Relaxed structures: CaMg2Co9

One point defect at a time was put into CaMg2Co9: Mg vacancy; Mg-on-Co antisite (site 2 of 3). The perfect cell has 36 atoms. Its lattice was held, and the atoms relaxed.

CaMg2Co9 (R-3m), spin-polarized, relaxed in PBEsol:
{"group": "R-3m", "cell": {"a": 4.827, "c": 23.192}, "sites": [["Ca", "3a", 0, 0, 0], ["Co", "3b", 0, 0, 0.5], ["Co", "6c", 0, 0, 0.3362], ["Co", "18h", 0.0074, 0.5037, 0.9154], ["Mg", "6c", 0, 0, 0.143]]}

CaMg2Co9 (R-3m), spin-polarized, relaxed in r2SCAN:
{"group": "R-3m", "cell": {"a": 4.921, "c": 23.252}, "sites": [["Ca", "3a", 0, 0, 0], ["Co", "3b", 0, 0, 0.5], ["Co", "6c", 0, 0, 0.3343], ["Co", "18h", 0.0032, 0.5016, 0.9159], ["Mg", "6c", 0, 0, 0.1448]]}

A neutral Mg vacancy in CaMg2Co9 (R-3m), 36-atom cell, spin-polarized, relaxed in PBEsol:
35
Lattice="-2.4136 -1.3935 -7.7308 0 8.361 0 7.2409 4.1805 0" pbc="T T T"
Co 2.415 1.394 -7.653
Ca 4.826 2.786 -7.668
Co -0.002 5.574 -7.671
Co 4.827 5.572 -7.671
Co -1.194 0.687 -5.763
Co 1.16 0.67 -5.76
Co 2.415 2.807 -5.76
Co -1.221 4.871 -5.765
Co 1.25 4.852 -5.766
Co 3.608 4.868 -5.765
Co -0.001 6.984 -5.763
Co 4.827 7.017 -5.766
Co 3.638 9.049 -5.76
Mg -0.001 2.787 -4.408
Mg 2.414 6.967 -4.408
Co 2.381 1.374 -3.867
Co 0.032 5.557 -3.866
Co 4.828 5.61 -3.866
Mg 2.5 4.131 -3.354
Mg 4.827 8.461 -3.354
Mg -0.085 -0.049 -3.347
Co 1.176 2.099 -1.969
Co 0.005 4.154 -1.973
Co 1.235 6.285 -1.97
Co 3.599 6.288 -1.973
Co 6.06 6.288 -1.97
Co 2.406 8.33 -1.969
Co 3.645 2.104 -1.95
Co 4.829 4.148 -1.947
Co 6.007 10.47 -1.947
Co 2.405 1.388 -0.063
Co 0.004 5.579 -0.064
Co 4.834 5.575 -0.064
Ca 2.415 4.18 -0.006
Ca 4.827 8.362 -0.006

A neutral Mg vacancy in CaMg2Co9 (R-3m), 36-atom cell, spin-polarized, relaxed in r2SCAN:
35
Lattice="-2.4603 -1.4204 -7.7505 0 8.5227 0 7.3808 4.2613 0" pbc="T T T"
Co 2.417 1.395 -7.736
Ca 4.897 2.828 -7.65
Co 4.907 5.649 -7.722
Co -0.036 5.686 -7.722
Co -1.221 0.721 -5.776
Co 1.201 0.693 -5.779
Co 2.461 2.846 -5.79
Co -1.222 4.967 -5.787
Co 1.275 4.951 -5.79
Co 3.691 4.981 -5.787
Co 0.014 7.105 -5.776
Co 4.925 7.151 -5.79
Co 3.695 9.231 -5.79
Mg 0.01 2.841 -4.383
Mg 2.465 7.111 -4.383
Co 2.437 1.407 -3.877
Co 0.049 5.647 -3.87
Co 4.915 5.742 -3.87
Mg -0.063 -0.036 -3.368
Mg 2.548 4.224 -3.397
Mg 4.932 8.617 -3.397
Co 1.248 2.137 -1.954
Co 3.767 2.175 -1.988
Co 0.018 4.212 -1.969
Co 4.93 4.272 -1.963
Co 1.244 6.395 -1.95
Co 3.656 6.432 -1.969
Co 6.16 6.403 -1.95
Co 2.475 8.535 -1.954
Co 6.164 10.656 -1.963
Co 2.384 1.377 -0.013
Ca 2.459 4.255 -0.016
Co 4.882 5.67 -0.032
Ca 4.915 8.525 -0.016
Co 7.351 9.915 -0.032

A neutral Mg-on-Co antisite (site 2 of 3) in CaMg2Co9 (R-3m), 36-atom cell, spin-polarized, relaxed in PBEsol:
36
Lattice="-2.4136 -1.3935 -7.7308 0 8.361 0 7.2409 4.1805 0" pbc="T T T"
Co 2.412 1.392 -7.667
Co -0.002 5.573 -7.667
Mg 4.833 5.577 -7.68
Ca -2.413 6.935 -7.73
Ca 2.386 6.984 -7.73
Co 1.175 0.691 -5.776
Co 2.426 2.815 -5.775
Co -1.228 4.852 -5.776
Co 1.237 4.874 -5.775
Co -0.013 6.997 -5.778
Co 3.64 9.032 -5.778
Co -1.153 0.663 -5.678
Co 3.567 4.847 -5.679
Co 4.825 7.031 -5.678
Mg 0.012 2.794 -4.436
Mg 2.4 6.975 -4.409
Mg 4.827 11.132 -4.409
Co 0.001 5.583 -3.882
Co 2.422 9.75 -3.882
Co 4.815 5.567 -3.845
Mg 2.418 4.183 -3.308
Mg 0.003 8.347 -3.308
Mg 4.817 8.37 -3.308
Co 1.196 2.096 -2.034
Co 3.644 2.108 -1.966
Co 4.834 4.144 -1.956
Co 0 4.169 -2.034
Co 1.234 6.282 -1.966
Co 3.592 6.295 -1.956
Co 6.05 6.28 -2.025
Co 2.407 8.331 -1.964
Co 6.005 10.461 -1.964
Co 0.004 5.622 -0.07
Co 4.789 5.552 -0.059
Co 2.458 9.734 -0.07
Ca 2.444 4.198 -0.003

A neutral Mg-on-Co antisite (site 2 of 3) in CaMg2Co9 (R-3m), 36-atom cell, spin-polarized, relaxed in r2SCAN:
36
Lattice="-2.4603 -1.4204 -7.7505 0 8.5227 0 7.3808 4.2613 0" pbc="T T T"
Co 2.449 1.426 -7.732
Co -0.001 5.67 -7.732
Mg 4.903 5.672 -7.682
Ca -2.452 7.069 -7.743
Ca 2.436 7.126 -7.743
Co 1.221 0.722 -5.801
Co 2.481 2.843 -5.8
Co -1.225 4.958 -5.801
Co 1.243 4.988 -5.8
Co -0.013 7.148 -5.796
Co 3.723 9.199 -5.796
Co -1.175 0.682 -5.68
Co 3.603 4.921 -5.672
Co 4.923 7.164 -5.68
Mg 0.018 2.851 -4.435
Mg 2.45 7.11 -4.387
Mg 4.923 11.351 -4.387
Co -0.002 5.711 -3.896
Co 4.903 5.671 -3.889
Co 2.485 9.927 -3.896
Mg 2.458 4.26 -3.343
Mg 0.01 8.517 -3.34
Mg 4.921 8.534 -3.34
Co 1.215 2.145 -2.039
Co 3.692 2.157 -1.971
Co 0.005 4.241 -2.039
Co 4.944 4.249 -1.96
Co 1.253 6.38 -1.971
Co 3.692 6.418 -1.96
Co 6.16 6.397 -2.032
Co 2.446 8.516 -1.966
Co 6.138 10.644 -1.966
Ca 2.466 4.265 -0.02
Co 4.82 5.624 -0.024
Co 0.004 5.766 -0.034
Co 2.536 9.904 -0.034
